Relaxed structures: R-3m Ba2NF(10-14) on P63/mmc MoSe2(0001)

3 cells of Ba2NF(10-14) on 10 of MoSe2(0001), with [3-2-1-1] along [5-4-10]; the film is strained by +1.6% and −2.3% in the plane and +0.4% along its normal. The learned potential PET-MAD placed the film on the substrate, for up to three pairs of terminations. DFT then relaxed up to 6 Å on each side of the interface, with the rest of the substrate held and the rest of the film rigid, and the same atoms of each slab alone.

The interface (48 Ba, 24 F, 40 Mo, 24 N and 80 Se atoms), relaxed in r2SCAN+rVV10:
216
Lattice="-1.655 8.5995 0 -9.9299 -5.733 0 0 0 60.48" pbc="T T F"
Se -9.925 -1.911 7.109
Se -6.615 -1.911 7.109
Se -8.27 0.955 7.109
Se -4.96 0.955 7.109
Se -1.65 0.955 7.109
Se -9.925 3.822 7.109
Se -6.615 3.822 7.109
Se -3.305 3.822 7.109
Se -4.96 6.688 7.109
Se -1.65 6.688 7.109
Mo -9.927 -3.823 8.764
Mo -8.272 -0.956 8.764
Mo -4.962 -0.956 8.764
Mo -9.927 1.91 8.764
Mo -6.617 1.91 8.764
Mo -3.307 1.91 8.764
Mo -8.272 4.777 8.764
Mo -4.962 4.777 8.764
Mo -1.652 4.777 8.764
Mo -3.307 7.643 8.764
Se -9.928 -1.913 10.413
Se -6.617 -1.912 10.413
Se -8.273 0.954 10.413
Se -4.963 0.954 10.413
Se -1.653 0.954 10.413
Se -9.928 3.82 10.413
Se -6.617 3.821 10.413
Se -3.308 3.82 10.413
Se -4.963 6.687 10.413
Se -1.653 6.687 10.413
Se -9.93 -3.822 13.698
Se -6.62 -3.822 13.698
Se -8.275 -0.956 13.698
Se -4.965 -0.956 13.698
Se -1.655 -0.956 13.698
Se -9.93 1.911 13.698
Se -6.62 1.911 13.698
Se -3.31 1.911 13.698
Se -4.965 4.777 13.698
Se -1.655 4.778 13.698
Mo -8.275 -4.777 15.357
Mo -9.93 -1.911 15.357
Mo -6.62 -1.911 15.357
Mo -3.31 -1.911 15.357
Mo -8.275 0.955 15.357
Mo -4.965 0.955 15.357
Mo -1.655 0.956 15.357
Mo -6.62 3.822 15.357
Mo -3.31 3.822 15.357
Mo -1.655 6.689 15.357
Se -9.93 -3.822 17.016
Se -6.62 -3.822 17.016
Se -8.275 -0.956 17.016
Se -4.965 -0.956 17.016
Se -1.655 -0.956 17.016
Se -9.93 1.911 17.016
Se -6.62 1.911 17.016
Se -3.31 1.911 17.016
Se -4.965 4.777 17.016
Se -1.655 4.778 17.016
Se -8.275 -4.777 20.26
Se -9.93 -1.911 20.26
Se -6.62 -1.911 20.26
Se -3.31 -1.911 20.26
Se -8.275 0.955 20.26
Se -4.965 0.955 20.26
Se -1.655 0.956 20.26
Se -6.62 3.822 20.26
Se -3.31 3.822 20.26
Se -1.655 6.689 20.26
Mo -9.93 -3.822 21.92
Mo -6.62 -3.822 21.92
Mo -8.275 -0.956 21.92
Mo -4.965 -0.956 21.92
Mo -1.655 -0.956 21.92
Mo -9.93 1.911 21.92
Mo -6.62 1.911 21.92
Mo -3.31 1.911 21.92
Mo -4.965 4.777 21.92
Mo -1.655 4.778 21.92
Se -8.275 -4.777 23.579
Se -9.93 -1.911 23.579
Se -6.62 -1.911 23.579
Se -3.31 -1.911 23.579
Se -8.275 0.955 23.579
Se -4.965 0.955 23.579
Se -1.655 0.956 23.579
Se -6.62 3.822 23.579
Se -3.31 3.822 23.579
Se -1.655 6.689 23.579
Se -9.912 -3.811 26.825
Se -6.605 -3.811 26.824
Se -8.262 -0.94 26.814
Se -4.947 -0.944 26.805
Se -1.635 -0.937 26.817
Se -9.918 1.928 26.82
Se -6.607 1.92 26.809
Se -3.292 1.923 26.809
Se -4.949 4.792 26.811
Se -1.637 4.796 26.816
Mo -8.259 -4.769 28.487
Mo -9.913 -1.893 28.474
Mo -6.602 -1.886 28.469
Mo -3.294 -1.893 28.467
Mo -8.262 0.97 28.474
Mo -4.948 0.963 28.463
Mo -1.644 0.97 28.48
Mo -6.595 3.827 28.471
Mo -3.294 3.837 28.465
Mo -1.639 6.705 28.481
Se -9.914 -3.803 30.137
Se -6.584 -3.797 30.119
Se -8.263 -0.936 30.137
Se -4.94 -0.933 30.136
Se -1.633 -0.936 30.137
Se -9.908 1.918 30.149
Se -6.61 1.904 30.128
Se -3.32 1.927 30.126
Se -4.94 4.795 30.128
Se -1.643 4.781 30.134
Ba -1.809 1.985 33.17
Ba -5.666 2.971 33.181
Ba -9.569 3.894 33.153
Ba -2.79 -1.572 33.331
Ba -6.601 -0.576 33.329
Ba -10.465 0.357 33.327
F -9.276 -2.245 33.543
F -3.181 4.445 33.542
F -6.944 5.467 33.534
N -4.199 0.761 33.585
N -8.052 1.743 33.585
N -1.983 8.4 33.575
F -1.714 2.178 36.022
F -5.571 3.138 36.032
F -9.445 4.095 36.012
Ba -4.231 0.65 36.103
Ba -8.095 1.613 36.1
Ba -2.033 8.287 36.091
Ba -5.245 -2.987 36.203
Ba -9.099 -2.027 36.2
N -6.679 -0.72 36.15
N -10.537 0.236 36.151
Ba -3.03 4.66 36.202
N -4.477 6.918 36.159
Ba -6.719 -0.804 38.912
Ba -10.581 0.152 38.912
Ba -4.513 6.84 38.912
N -9.135 -2.144 38.998
F -4.172 0.723 38.995
F -8.034 1.679 38.995
N -3.066 4.544 38.998
N -6.928 5.5 38.998
F -1.965 8.367 38.995
Ba -7.687 -4.435 39.081
Ba -1.619 2.253 39.081
Ba -5.481 3.209 39.081
Ba -9.193 -2.208 41.746
Ba -3.125 4.481 41.746
Ba -6.987 5.436 41.746
F -6.646 -0.681 41.83
F -10.508 0.274 41.83
N -1.679 2.185 41.833
N -5.54 3.14 41.833
N -9.402 4.096 41.833
F -4.439 6.963 41.83
Ba -0.231 -0.106 41.916
Ba -4.093 0.85 41.916
Ba -7.955 1.805 41.916
Ba -1.738 2.122 44.581
Ba -5.599 3.077 44.581
Ba -9.461 4.033 44.581
F -9.12 -2.085 44.665
N -4.153 0.781 44.668
N -8.014 1.736 44.668
F -3.052 4.604 44.665
F -6.913 5.559 44.665
N -1.946 8.425 44.668
Ba -2.705 -1.51 44.751
Ba -6.567 -0.555 44.751
Ba -10.429 0.401 44.751
Ba -4.212 0.718 47.416
Ba -8.073 1.673 47.416
Ba -2.005 8.362 47.416
F -7.732 -4.444 47.5
N -2.765 -1.579 47.503
N -6.627 -0.623 47.503
N -10.488 0.332 47.503
F -1.664 2.244 47.5
F -5.526 3.2 47.5
Ba -5.179 -2.914 47.586
Ba -9.041 -1.958 47.586
Ba -2.973 4.73 47.586
Ba -2.789 -1.61 50.269
Ba -6.65 -0.654 50.269
Ba -10.512 0.301 50.269
Ba -7.619 -4.274 50.418
N -5.171 -2.913 50.39
N -9.033 -1.958 50.39
Ba -1.551 2.414 50.418
Ba -5.412 3.37 50.418
N -2.964 4.731 50.39
F -0.242 -0.083 50.492
F -4.104 0.873 50.492
F -7.965 1.828 50.492
N -7.859 -4.415 52.951
N -1.791 2.274 52.951
N -5.652 3.229 52.951
Ba -9.056 -2.064 53.069
F -2.852 -1.448 53.121
F -6.713 -0.492 53.121
F -10.575 0.463 53.121
Ba -2.988 4.625 53.069
Ba -6.849 5.58 53.069
Ba -0.162 0.176 53.324
Ba -4.024 1.131 53.324
Ba -7.885 2.087 53.324

The strained slab of R-3m Ba2NF(10-14) alone (48 Ba, 24 F and 24 N atoms), relaxed in r2SCAN+rVV10:
96
Lattice="-1.655 8.5995 0 -9.9299 -5.733 0 0 0 33.6" pbc="T T F"
Ba -1.762 2.042 6.773
Ba -5.624 2.997 6.773
Ba -9.485 3.953 6.773
F -9.034 -2.075 6.985
Ba -2.707 -1.464 6.99
Ba -6.568 -0.508 6.991
Ba -10.43 0.447 6.991
F -2.966 4.613 6.985
F -6.827 5.569 6.985
N -0.244 -0.053 7.139
N -4.106 0.902 7.139
N -7.967 1.858 7.139
F -7.719 -4.412 9.516
F -1.651 2.276 9.516
F -5.512 3.232 9.516
N -2.763 -1.592 9.648
N -6.625 -0.637 9.648
N -10.486 0.319 9.648
Ba -4.184 0.749 9.678
Ba -8.046 1.705 9.678
Ba -1.978 8.393 9.678
Ba -5.179 -2.907 9.752
Ba -9.041 -1.952 9.752
Ba -2.973 4.737 9.752
N -5.211 -2.977 12.546
N -9.072 -2.021 12.546
Ba -6.657 -0.68 12.46
F -0.248 -0.109 12.544
Ba -10.519 0.275 12.46
F -4.11 0.846 12.544
F -7.971 1.802 12.544
N -3.004 4.668 12.546
Ba -4.45 6.964 12.46
Ba -7.625 -4.312 12.63
Ba -1.557 2.377 12.63
Ba -5.418 3.332 12.63
Ba -5.269 -3.04 15.295
Ba -9.131 -2.084 15.295
Ba -3.063 4.604 15.295
N -7.685 -4.38 15.381
F -2.722 -1.513 15.379
F -6.584 -0.558 15.379
F -10.445 0.398 15.379
N -1.617 2.308 15.381
N -5.478 3.264 15.381
Ba -0.169 0.017 15.465
Ba -4.031 0.973 15.465
Ba -7.892 1.928 15.465
Ba -7.744 -4.444 18.13
Ba -1.675 2.245 18.13
Ba -5.537 3.2 18.13
F -5.196 -2.917 18.213
F -9.058 -1.962 18.213
N -0.229 -0.051 18.216
N -4.09 0.904 18.216
N -7.952 1.86 18.216
F -2.989 4.727 18.213
Ba -2.643 -1.387 18.3
Ba -6.505 -0.431 18.3
Ba -10.366 0.524 18.3
F -7.67 -4.321 21.048
Ba -0.288 -0.114 20.965
Ba -4.149 0.841 20.965
Ba -8.011 1.796 20.965
F -1.602 2.368 21.048
F -5.463 3.323 21.048
Ba -5.117 -2.791 21.135
Ba -8.979 -1.835 21.135
N -2.703 -1.455 21.051
N -6.565 -0.5 21.051
N -10.426 0.456 21.051
Ba -2.91 4.854 21.135
Ba -2.727 -1.486 23.818
Ba -6.588 -0.531 23.818
Ba -10.45 0.425 23.818
N -5.109 -2.79 23.939
N -8.97 -1.834 23.939
N -2.902 4.854 23.939
Ba -7.557 -4.151 23.967
F -0.18 0.041 24.041
F -4.041 0.996 24.041
F -7.903 1.952 24.041
Ba -1.488 2.538 23.967
Ba -5.35 3.493 23.967
N -7.797 -4.292 26.499
N -1.728 2.397 26.499
N -5.59 3.352 26.499
Ba -5.132 -2.896 26.618
Ba -8.994 -1.94 26.618
Ba -2.926 4.748 26.618
F -2.789 -1.324 26.67
F -6.651 -0.369 26.67
F -10.512 0.587 26.67
Ba -0.1 0.299 26.873
Ba -3.962 1.255 26.873
Ba -7.823 2.21 26.873
